Relaxed structures from a DFT study of these cases:
- an O vacancy with 2 N in place of 2 O beside it near the interface of amorphous Al2O3 on amorphous InGaZnO4
- an O vacancy near the interface of amorphous Al2O3 on amorphous InGaZnO4

They can include metastable forms and reference structures, such as a clean host or a free molecule. Learned potentials proposed many of the starting structures, and made any amorphous part.

A periodic cell (Al52Ga20In20N2O155Zn20), relaxed in r2SCAN:
269
Lattice="11 0 0 0 11 0 0 0 25.6374" pbc="T T T"
O 7.576 9.493 0.229
O 0.294 9.922 0.222
Ga 8.305 3.759 0.308
In 2.574 3.964 0.487
Zn 6.951 0.274 0.659
Zn 3.569 0.554 0.695
O 5.727 7.193 0.681
In 9.419 9.098 1.048
Ga 5.696 5.306 1.086
O 8.974 5.327 1.112
In 3.594 7.524 1.071
O 1.4 7.725 1.137
O 5.834 3.242 1.169
In 10.951 6.153 1.188
O 3.84 5.399 1.317
O 3.088 2.221 1.645
O 9.08 2.662 1.608
Zn 10.982 2.898 1.624
O 3.352 9.817 1.594
O 0.415 0.976 1.735
Zn 1.471 9.65 1.829
O 0.926 4.467 2.185
O 5.826 0.288 2.337
O 9.629 7.553 2.548
O 8.807 10.604 2.466
Ga 5.796 2.12 2.559
O 6.399 5.555 2.881
Zn 8.449 5.811 2.967
Ga 10.379 0.313 3.083
O 4.311 7.703 3.087
Ga 2.848 2.028 3.435
Zn 8.847 2.883 3.505
O 0.399 9.729 3.49
In 4.284 9.88 3.485
O 1.03 6.716 3.692
O 7.158 2.087 3.81
O 4.601 2.685 3.884
Zn 4.996 4.694 3.991
Ga 1.329 4.874 3.968
Ga 10.722 7.988 3.983
In 7.393 10.912 4.116
O 2.91 0.359 4.152
Zn 2.858 7.12 4.219
O 9.346 4.544 4.28
In 6.038 7.32 4.307
O 1.644 3.007 4.374
O 10.102 1.465 4.49
O 3.202 5.197 4.544
O 6.035 9.388 4.461
O 7.932 6.894 5.03
Zn 1.601 10.186 5.019
O 2.943 8.818 5.11
Ga 5.731 2.406 5.485
O 6.18 4.215 5.547
O 8.759 10.045 5.498
Zn 0.095 2.967 5.647
O 10.664 8.121 5.789
O 6.628 0.89 5.928
O 0.841 4.907 5.887
In 8.263 4.985 5.986
O 5.075 6.809 6.141
In 2.786 4.018 6.335
In 9.768 0.534 6.49
O 4.142 2.287 6.547
In 8.676 8.225 6.623
O 0.83 10.739 6.716
Zn 0.301 6.526 6.755
In 3.83 8.243 6.914
Zn 2.713 0.929 7.046
O 9.714 2.616 7.034
O 1.477 2.515 7.15
O 4.159 10.385 7.232
Zn 5.625 5.375 7.415
O 9.414 6.287 7.408
O 1.744 7.666 7.64
In 6.372 10.798 7.633
O 7.429 4.426 7.831
O 7.035 8.803 7.829
Ga 0.807 9.272 7.876
O 3.969 4.468 7.978
O 8.442 0.392 8.162
In 8.098 2.541 8.521
Ga 4.413 2.705 8.497
O 6.078 1.842 8.591
O 10.119 9.038 8.625
In 0.255 3.017 8.787
O 4.175 8.328 9.007
O 3.313 1.18 9.088
Zn 8.553 5.504 9.057
Ga 3.846 10.244 9.091
O 5.895 6.064 9.305
O 1.957 9.794 9.304
O 10.962 1.093 9.537
In 6.249 8.093 9.645
O 9.464 3.786 9.664
Zn 2.328 7.7 9.698
O 5.608 10.371 9.847
O 1.715 3.803 10.03
In 9.373 10.915 10.018
Ga 10.015 7.901 10.143
Zn 1.643 0.506 10.158
O 8.334 7.088 10.216
O 4.619 3.363 10.35
O 0.547 6.96 10.406
Zn 6.11 1.325 10.5
Ga 4.789 5.228 10.53
O 8.072 1.501 10.593
O 3.251 6.375 10.822
Ga 2.969 2.933 11.154
O 9.861 9.364 11.332
In 1.337 5.34 11.52
O 2.256 1.358 11.742
In 9.203 2.877 11.758
O 3.199 9.162 11.779
Zn 4.761 10.259 11.892
Zn 7.546 6.348 11.987
O 5.566 5.967 12.069
O 5.796 8.56 12.053
O 5.219 1.071 12.17
Ga 4.247 7.353 12.167
O 10.873 4.042 12.295
O 2.997 4.236 12.42
O 8.102 4.593 12.368
O 10.261 1.216 12.736
Ga 1.05 1.288 13.134
Ga 9.879 8.861 13.131
O 8.304 7.798 13.187
Ga 2.26 9.07 13.38
Ga 6.327 1.3 13.569
O 0.574 8.135 13.553
O 3.222 7.333 13.66
Ga 6.725 8.575 13.736
N 7.835 2.294 13.773
Al 0.146 4.084 14.034
Al 8.057 4.113 14.043
O 1.148 5.513 14.022
O 1.49 10.724 13.954
O 6.574 10.377 14.122
Zn 2.98 4.662 14.228
O 1.177 2.687 14.331
O 9.546 9.937 14.555
In 9.309 1.053 14.761
O 9.613 4.027 14.874
O 7.484 5.549 14.962
Al 0.807 6.953 14.956
O 3.23 9.361 15.079
O 5.809 7.709 15.187
O 5.458 1.347 15.299
O 4.177 5.821 15.433
Al 3.662 7.631 15.437
O 10.223 7.208 15.683
Al 1.984 10.46 15.701
O 3.214 3.386 15.849
Al 5.934 5.841 15.76
Al 6.358 10.91 15.806
Al 8.637 6.491 16.12
Al 9.838 9.008 16.057
Al 1.353 2.565 16.164
O 2.038 7.162 16.154
O 2.251 1.053 16.311
O 10.515 1.872 16.325
O 8.208 8.284 16.336
O 7.985 0.207 16.369
Al 4.734 2.508 16.359
O 0.46 9.721 16.396
O 0.592 4.195 16.512
Al 9.843 3.562 16.717
N 5.594 4.148 16.779
Al 3.828 4.74 16.812
O 5.561 9.79 16.834
Al 6.55 8.277 16.968
O 8.059 2.771 17.223
O 8.872 5.102 17.216
O 6.735 6.476 17.304
O 4.116 7.72 17.337
Al 7.221 4.253 17.636
O 2.719 10.167 17.675
Al 7.983 1.15 17.855
O 4.316 1.814 17.902
Al 4.216 9.37 17.892
O 2.683 5.218 17.969
O 1.542 2.543 18.14
Al 2.602 6.993 18.086
Al 0.93 9.632 18.111
Al 2.618 1.038 18.184
Al 1.087 4.364 18.366
O 10.246 3.468 18.582
O 1.327 8.036 18.649
O 10.141 9.134 18.579
O 6.53 0.549 18.68
O 6.778 8.531 18.743
O 0.087 5.794 18.777
O 0.894 0.223 18.91
O 9.377 0.858 18.87
Al 10.924 1.836 18.86
Al 7.201 6.797 19.147
Al 9.448 5.052 19.204
O 7.429 4.763 19.328
O 8.93 6.839 19.337
Al 10.668 7.46 19.28
Al 5.135 1.505 19.49
O 4.571 9.41 19.651
Al 9.486 10.313 19.72
O 3.398 6.859 19.843
Al 6.404 9.976 19.839
O 3.355 0.909 19.916
O 1.798 4.305 20.263
O 5.911 6.413 20.312
O 5.98 2.819 20.448
O 0.463 1.904 20.587
O 8.002 10.209 20.572
Al 4.796 7.783 20.689
Al 0.994 0.188 20.81
Al 6.125 4.651 20.768
O 5.584 0.375 20.91
O 9.768 4.737 20.94
Al 2.915 5.531 20.898
O 2.095 9.772 20.892
O 0.081 7.474 21.007
Al 3.774 10.499 20.986
O 10.463 10.355 21.138
Al 1.337 3.095 21.454
O 6.198 8.788 21.46
O 4.337 4.614 21.56
Al 6.591 1.69 21.832
Al 0.072 5.788 21.809
Al 1.672 8.159 21.752
O 3.632 8.247 22.011
O 1.85 6.294 22.108
Al 7.577 9.621 22.18
O 8.26 2.361 22.253
O 7.176 4.883 22.285
Al 8.863 4.222 22.38
O 2.696 2.487 22.491
O 1.02 0.419 22.623
O 0.464 4.026 22.642
O 3.879 10.963 22.788
Al 4.131 3.443 22.891
Al 10.612 10.22 22.922
O 6.981 0.12 23.044
O 9.05 9.084 23.033
O 5.608 2.47 23.119
O 9.793 5.94 23.102
Al 2.487 0.9 23.335
O 0.753 8.808 23.282
O 5.02 6.413 23.645
Al 4.154 7.891 23.629
Al 6.586 5.763 23.713
Al 9.289 7.461 23.776
Al 5.349 10.825 23.768
Al 8.706 1.738 23.871
O 9.987 0.542 24.212
O 9.316 3.557 24.201
O 7.585 7.166 24.204
Al 0.098 3.972 24.327
O 5.367 9.115 24.26
O 4.049 3.513 24.671
O 2.843 8.049 24.769
O 2.172 0.583 24.999
Al 5.708 2.681 25.005
Al 1.056 8.381 25.014
O 6.704 4.612 25.1
O 5.201 0.838 25.231
O 7.502 1.976 25.18
O 0.993 5.177 25.228
Al 6.569 8.223 25.215
O 0.582 2.603 25.337
O 10.264 7.663 25.254
Al 0.452 0.763 25.494

A periodic cell (Al52Ga20In20N2O155Zn20), relaxed in r2SCAN:
269
Lattice="11 0 0 0 11 0 0 0 25.6374" pbc="T T T"
Ga 8.307 3.739 0.328
O 7.604 9.482 0.251
O 0.297 9.921 0.265
In 2.587 3.952 0.501
Zn 6.937 0.247 0.676
Zn 3.588 0.531 0.7
O 5.736 7.177 0.668
Ga 5.714 5.295 1.097
O 8.991 5.314 1.097
In 3.608 7.513 1.09
O 1.415 7.716 1.141
In 9.437 9.093 1.099
O 5.888 3.23 1.191
In 10.967 6.144 1.17
O 3.858 5.387 1.328
O 3.105 2.205 1.631
O 9.081 2.65 1.631
O 3.375 9.788 1.592
Zn 10.982 2.887 1.657
O 0.421 0.971 1.775
Zn 1.501 9.638 1.852
O 0.938 4.462 2.171
O 5.797 0.28 2.309
Ga 5.828 2.095 2.577
O 9.66 7.518 2.555
O 8.839 10.563 2.556
O 6.425 5.547 2.888
Zn 8.473 5.774 2.959
Ga 10.411 0.302 3.149
O 4.366 7.696 3.094
Ga 2.872 2.015 3.424
Zn 8.86 2.837 3.54
O 0.429 9.703 3.498
In 4.358 9.881 3.467
O 1.092 6.708 3.68
O 7.173 2.032 3.84
O 4.62 2.678 3.88
Ga 1.356 4.862 3.95
Zn 5.021 4.685 4.002
Ga 10.768 7.953 3.98
O 2.955 0.341 4.124
Zn 2.914 7.109 4.239
O 1.654 2.988 4.346
O 9.333 4.524 4.277
In 6.092 7.319 4.316
In 7.489 10.915 4.254
O 6.112 9.388 4.446
O 3.22 5.18 4.548
O 10.099 1.444 4.55
Zn 1.659 10.161 4.988
O 7.966 6.897 5.071
O 3.011 8.812 5.11
Ga 5.705 2.384 5.505
Zn 0.067 2.925 5.611
O 6.184 4.184 5.556
O 8.824 10.108 5.682
O 0.816 4.876 5.841
O 10.699 8.09 5.777
O 6.596 0.884 5.989
In 8.272 4.966 5.998
O 5.1 6.783 6.134
In 2.75 4.01 6.323
O 4.083 2.284 6.525
Zn 0.29 6.477 6.734
In 8.724 8.228 6.678
O 0.914 10.706 6.69
In 9.851 0.532 6.776
In 3.9 8.242 6.917
Zn 2.674 0.901 7.015
O 9.643 2.663 7.041
O 1.426 2.524 7.131
O 4.182 10.356 7.262
Zn 5.614 5.35 7.408
O 9.429 6.236 7.418
O 1.79 7.591 7.578
In 6.37 10.811 7.716
O 7.388 4.461 7.842
O 7.003 8.79 7.82
Ga 0.822 9.192 7.788
O 3.933 4.473 7.987
O 8.38 0.409 8.34
O 10.118 8.906 8.449
In 8.007 2.569 8.538
Ga 4.314 2.689 8.476
O 5.985 1.881 8.59
In 0.169 3.066 8.743
O 3.243 1.154 9.023
O 4.167 8.29 9.042
O 10.889 1.006 9.148
Zn 8.538 5.506 9.067
Ga 3.794 10.197 9.109
O 5.861 6.052 9.344
O 1.911 9.726 9.27
Zn 2.225 7.561 9.566
In 6.263 8.09 9.625
O 9.405 3.805 9.687
O 5.534 10.409 9.888
Zn 1.541 0.525 9.954
O 1.608 3.859 10
Ga 9.945 7.93 10.041
O 8.268 7.087 10.227
In 9.365 0.191 10.309
O 0.43 6.917 10.344
O 4.484 3.352 10.367
Ga 4.662 5.223 10.432
Zn 5.933 1.46 10.522
O 7.868 1.68 10.615
O 3.149 6.352 10.771
Ga 2.811 2.962 11.155
O 9.746 9.361 11.229
In 1.085 5.297 11.55
O 2.113 1.334 11.583
In 9.018 2.937 11.816
O 3.214 9.233 11.75
Zn 4.824 10.301 11.883
Ga 4.153 7.499 11.951
O 5.793 8.513 12.013
O 5.327 5.872 12.129
Zn 7.504 6.418 12.052
O 10.146 0.986 12.196
O 5.149 1.13 12.229
O 10.825 3.736 12.303
O 2.727 4.157 12.518
O 7.986 4.665 12.477
Ga 0.843 1.206 12.909
Ga 9.772 9.01 13.044
O 8.221 7.925 13.199
Ga 2.199 9.093 13.296
O 0.477 8.258 13.433
Zn 3.907 5.235 13.461
O 3.23 7.288 13.517
Ga 6.233 1.355 13.655
O 0.694 5.609 13.652
N 7.822 2.293 13.778
Ga 6.612 8.605 13.796
O 1.452 10.739 13.848
Al 0.114 4.007 14.07
Al 7.952 4.153 14.158
O 6.41 10.406 14.18
O 0.82 2.386 14.297
O 9.54 10.08 14.521
Al 0.614 6.968 14.682
O 9.532 3.946 14.917
In 9.221 1.165 14.954
O 7.424 5.673 14.964
O 3.045 9.234 15.049
O 5.686 7.749 15.222
O 5.334 1.447 15.342
O 4.136 5.735 15.332
Al 3.635 7.552 15.355
O 10.143 7.251 15.597
Al 1.889 10.45 15.598
O 3.063 3.389 15.769
O 1.965 6.776 15.77
Al 6.186 -0.001 15.87
Al 5.838 5.715 15.909
Al 1.413 2.498 16.047
O 0.716 4.249 16.049
Al 9.81 9.029 15.954
Al 2.462 5.037 16.113
Al 8.549 6.545 16.122
O 2.234 0.979 16.287
O 8.177 8.373 16.305
O 7.859 0.262 16.379
Al 4.62 2.764 16.392
O 0.431 9.682 16.373
O 10.566 1.896 16.513
N 5.834 4.066 16.634
Al 9.888 3.625 16.72
O 5.475 9.787 16.869
Al 6.534 8.323 16.95
O 8.919 5.149 17.204
O 8.227 2.754 17.307
O 6.751 6.541 17.311
O 3.948 7.667 17.305
Al 7.297 4.19 17.629
O 2.711 10.158 17.706
Al 7.952 1.147 17.898
O 4.292 1.869 17.895
O 2.537 5.202 17.875
Al 4.153 9.301 17.912
Al 2.636 1.041 18.139
O 1.569 2.585 18.063
Al 0.966 9.596 18.093
Al 2.726 6.87 18.353
O 10.379 3.545 18.533
O 1.385 7.962 18.567
O 10.219 9.116 18.646
O 6.496 0.554 18.688
Al 10.923 1.806 18.678
Al 1.183 4.304 18.689
O 6.781 8.557 18.738
O 0.892 0.222 18.852
O 9.372 0.83 18.859
O 0.145 5.766 18.912
Al 7.226 6.817 19.127
Al 9.467 5.073 19.224
O 7.484 4.755 19.319
O 8.962 6.856 19.332
Al 10.718 7.457 19.303
Al 5.105 1.529 19.472
O 4.559 9.348 19.672
Al 9.502 10.304 19.729
Al 6.393 9.986 19.837
O 3.34 0.899 19.906
O 3.463 6.753 19.962
O 5.966 6.411 20.324
O 1.905 4.251 20.377
O 0.481 1.933 20.474
O 5.999 2.814 20.45
O 8.002 10.205 20.562
Al 0.999 0.215 20.748
Al 6.178 4.642 20.769
Al 4.859 7.771 20.766
O 5.566 0.368 20.904
O 2.083 9.768 20.882
O 9.783 4.729 20.956
O 0.127 7.486 21.033
Al 3.767 10.492 20.976
Al 2.97 5.491 21.085
O 10.47 10.392 21.143
Al 1.328 3.006 21.513
O 6.217 8.787 21.489
O 4.405 4.593 21.641
Al 6.608 1.673 21.825
Al 0.074 5.791 21.837
Al 1.682 8.183 21.803
O 3.631 8.243 22.034
O 1.844 6.286 22.186
Al 7.608 9.62 22.179
O 8.28 2.346 22.256
O 7.206 4.871 22.297
Al 8.886 4.199 22.399
O 2.725 2.475 22.531
O 1.03 0.496 22.567
O 0.448 3.982 22.656
O 3.881 10.937 22.787
Al 4.174 3.398 22.931
Al 10.635 10.26 22.918
O 7.002 0.114 23.033
O 9.08 9.085 23.027
O 5.637 2.424 23.135
O 9.807 5.946 23.117
Al 2.497 0.875 23.345
O 0.79 8.871 23.306
O 5.049 6.44 23.612
Al 6.603 5.761 23.718
Al 4.172 7.911 23.657
Al 9.302 7.468 23.791
Al 5.367 10.831 23.758
Al 8.718 1.724 23.88
O 10.016 0.54 24.215
O 9.324 3.542 24.215
O 7.602 7.167 24.211
O 5.39 9.126 24.276
Al 0.107 3.942 24.35
O 4.086 3.499 24.699
O 2.855 8.05 24.783
O 2.168 0.544 25.002
Al 5.737 2.663 25.03
Al 1.07 8.399 25.037
O 6.711 4.601 25.099
O 5.21 0.828 25.227
O 7.52 1.952 25.191
O 1.014 5.157 25.219
Al 6.59 8.223 25.227
O 10.286 7.673 25.258
O 0.592 2.584 25.366
Al 0.463 0.753 25.537

A periodic cell (Al52Ga20In20N2O155Zn20, charge +1, net moment 1 μB), relaxed in r2SCAN:
269
Lattice="11 0 0 0 11 0 0 0 25.6374" pbc="T T T"
O 7.591 9.494 0.231
O 0.298 9.928 0.242
Ga 8.314 3.761 0.316
In 2.588 3.961 0.494
Zn 6.98 0.271 0.698
Zn 3.581 0.547 0.697
O 5.72 7.189 0.659
Ga 5.707 5.306 1.084
O 8.981 5.335 1.107
In 3.596 7.521 1.086
In 9.427 9.102 1.057
O 5.865 3.246 1.176
In 10.959 6.158 1.191
O 1.407 7.73 1.151
O 3.852 5.393 1.332
O 3.101 2.217 1.643
O 9.098 2.668 1.611
Zn 10.998 2.905 1.64
O 3.352 9.82 1.606
O 0.427 0.982 1.748
Zn 1.474 9.656 1.849
O 0.935 4.479 2.187
O 5.821 0.293 2.355
O 8.785 10.63 2.447
Ga 5.785 2.129 2.566
O 9.621 7.562 2.551
O 6.398 5.569 2.879
Zn 8.446 5.824 2.958
Ga 10.358 0.33 3.075
O 4.307 7.706 3.097
Ga 2.833 2.04 3.432
Zn 8.834 2.903 3.5
O 0.374 9.742 3.488
In 4.277 9.892 3.496
O 1.011 6.728 3.703
O 7.15 2.106 3.811
O 4.583 2.708 3.878
Zn 4.968 4.717 3.968
Ga 1.322 4.887 3.971
Ga 10.707 8.003 3.989
In 7.369 10.931 4.113
O 2.908 0.379 4.163
Zn 2.839 7.137 4.218
O 9.336 4.562 4.279
In 6.033 7.33 4.304
O 1.632 3.02 4.372
O 10.091 1.484 4.482
O 6.021 9.396 4.482
O 3.186 5.218 4.564
O 7.926 6.913 5.026
Zn 1.585 10.212 5.001
O 2.923 8.838 5.101
Ga 5.692 2.436 5.478
O 6.147 4.24 5.536
O 8.747 10.068 5.477
Zn 0.07 2.985 5.631
O 10.648 8.146 5.798
O 6.569 0.91 5.911
O 0.812 4.917 5.883
In 8.239 4.999 5.975
O 5.076 6.831 6.151
In 2.749 4.048 6.356
In 9.745 0.564 6.471
O 4.097 2.321 6.548
In 8.649 8.253 6.605
Zn 0.246 6.523 6.738
O 0.807 10.761 6.698
In 3.826 8.268 6.893
Zn 2.663 0.947 7.028
O 9.665 2.65 7.009
O 1.433 2.537 7.149
O 4.126 10.396 7.237
Zn 5.604 5.379 7.393
O 9.372 6.307 7.413
O 1.719 7.664 7.59
In 6.311 10.83 7.615
O 7.378 4.453 7.814
O 7.005 8.843 7.804
Ga 0.761 9.269 7.818
O 3.949 4.499 8.011
O 8.382 0.419 8.114
In 8.037 2.558 8.483
Ga 4.35 2.707 8.489
O 6.02 1.862 8.584
O 10.069 9.045 8.576
In 0.179 3.034 8.773
O 4.146 8.324 9.006
O 3.257 1.176 9.069
Zn 8.511 5.504 9.053
Ga 3.79 10.235 9.095
O 5.877 6.077 9.338
O 1.903 9.763 9.278
O 10.89 1.091 9.475
O 9.379 3.784 9.648
Zn 2.235 7.618 9.563
In 6.243 8.116 9.593
O 5.551 10.392 9.859
O 1.686 3.834 9.954
In 9.301 10.916 9.952
Zn 1.569 0.499 10.083
Ga 9.949 7.903 10.089
O 8.264 7.098 10.212
O 0.452 6.915 10.313
O 4.545 3.356 10.357
Ga 4.679 5.229 10.424
Zn 6.028 1.384 10.499
O 7.989 1.478 10.559
O 3.177 6.389 10.755
Ga 2.872 2.93 11.132
O 9.767 9.372 11.265
In 1.179 5.295 11.463
O 2.161 1.339 11.68
In 9.071 2.794 11.764
O 3.228 9.242 11.773
Zn 4.841 10.302 11.878
Zn 7.492 6.371 11.993
Ga 4.174 7.505 11.964
O 5.807 8.523 12.005
O 10.871 3.711 12.142
O 5.364 5.876 12.124
O 5.188 1.128 12.196
O 2.808 4.183 12.445
O 8.108 4.639 12.378
O 10.148 1.062 12.746
Ga 0.95 1.264 13.063
Ga 9.793 8.973 13.071
O 8.243 7.852 13.193
Ga 2.238 9.15 13.332
O 0.546 8.268 13.385
Zn 3.913 5.244 13.475
O 3.281 7.27 13.54
Ga 6.233 1.368 13.646
O 0.767 5.587 13.595
N 7.787 2.324 13.78
Ga 6.654 8.594 13.764
Al 0.121 4.002 13.861
Al 8.055 4.138 14.048
O 1.527 10.77 13.956
O 6.425 10.39 14.161
O 1.057 2.601 14.304
Al 0.698 6.962 14.604
O 9.512 9.951 14.575
In 9.279 1.081 14.788
O 9.639 4.043 14.844
O 7.46 5.577 14.952
O 3.103 9.223 15.071
O 5.767 7.682 15.213
O 5.356 1.422 15.362
O 4.176 5.714 15.364
Al 3.649 7.536 15.376
O 10.232 7.23 15.519
Al 1.97 10.441 15.7
O 3.069 3.419 15.829
Al 5.887 5.787 15.816
O 1.991 6.756 15.753
Al 6.244 10.963 15.859
Al 8.697 6.472 15.989
Al 9.857 8.973 16.016
Al 1.395 2.527 16.093
Al 2.465 5.051 16.175
O 7.91 0.253 16.337
O 2.268 1.021 16.319
O 10.552 1.917 16.361
Al 4.55 2.664 16.385
O 0.741 4.277 16.384
O 8.237 8.213 16.359
O 0.474 9.66 16.397
N 5.828 4.026 16.6
Al 9.914 3.619 16.684
O 5.534 9.732 16.844
Al 6.576 8.243 16.97
O 8.145 2.801 17.215
O 8.933 5.16 17.168
O 3.955 7.676 17.3
O 6.626 6.422 17.372
Al 7.34 4.295 17.636
O 2.73 10.158 17.675
Al 7.969 1.172 17.837
O 4.29 1.889 17.934
O 2.633 5.225 17.923
Al 4.19 9.308 17.894
O 1.545 2.551 18.125
Al 0.977 9.584 18.12
Al 2.629 1.043 18.186
Al 2.766 6.893 18.392
O 10.308 3.503 18.539
O 6.513 0.553 18.646
Al 1.166 4.326 18.561
O 1.399 7.953 18.587
O 10.213 9.099 18.623
O 6.812 8.518 18.737
O 9.379 0.841 18.824
Al 10.928 1.819 18.786
O 0.9 0.207 18.88
O 0.127 5.758 18.861
Al 7.235 6.791 19.166
O 7.498 4.741 19.335
Al 9.488 5.048 19.259
Al 10.716 7.437 19.304
O 8.966 6.827 19.367
Al 5.13 1.507 19.487
O 4.584 9.34 19.652
Al 9.51 10.309 19.707
Al 6.414 9.973 19.821
O 3.358 0.868 19.918
O 3.489 6.772 19.995
O 1.871 4.277 20.336
O 5.974 6.39 20.353
O 0.473 1.911 20.535
O 6.008 2.803 20.456
O 8.016 10.211 20.547
Al 1.009 0.189 20.778
Al 6.169 4.624 20.798
Al 4.883 7.764 20.787
O 5.596 0.35 20.89
O 2.088 9.745 20.868
O 9.809 4.705 20.977
O 0.143 7.457 21.026
Al 3.781 10.451 20.99
Al 2.967 5.478 21.067
O 10.471 10.373 21.133
Al 1.34 3.04 21.493
O 6.245 8.779 21.473
O 4.398 4.572 21.63
Al 6.62 1.661 21.831
Al 1.691 8.171 21.801
Al 0.101 5.779 21.856
O 3.656 8.296 22.033
O 1.878 6.296 22.192
Al 7.62 9.628 22.17
O 8.284 2.348 22.26
O 7.207 4.865 22.306
Al 8.885 4.2 22.41
O 2.721 2.464 22.506
O 1.042 0.441 22.587
O 0.5 4.013 22.668
O 3.902 10.951 22.787
Al 4.168 3.382 22.924
Al 10.634 10.239 22.917
O 7.01 0.114 23.033
O 9.083 9.084 23.025
O 5.635 2.412 23.135
O 9.814 5.942 23.12
Al 2.506 0.873 23.338
O 0.782 8.841 23.299
O 5.047 6.45 23.584
Al 6.6 5.77 23.715
Al 4.17 7.921 23.657
Al 9.303 7.465 23.787
Al 5.377 10.84 23.774
Al 8.725 1.73 23.882
O 10.019 0.544 24.209
O 9.337 3.55 24.209
O 7.601 7.171 24.208
O 5.385 9.132 24.272
Al 0.118 3.965 24.351
O 4.08 3.495 24.69
O 2.852 8.053 24.784
O 2.179 0.559 24.997
Al 5.736 2.664 25.026
Al 1.066 8.394 25.034
O 6.713 4.615 25.097
O 7.525 1.969 25.191
O 1.01 5.178 25.237
Al 6.584 8.23 25.218
O 5.224 0.831 25.251
O 10.283 7.671 25.258
O 0.609 2.6 25.354
Al 0.468 0.763 25.512
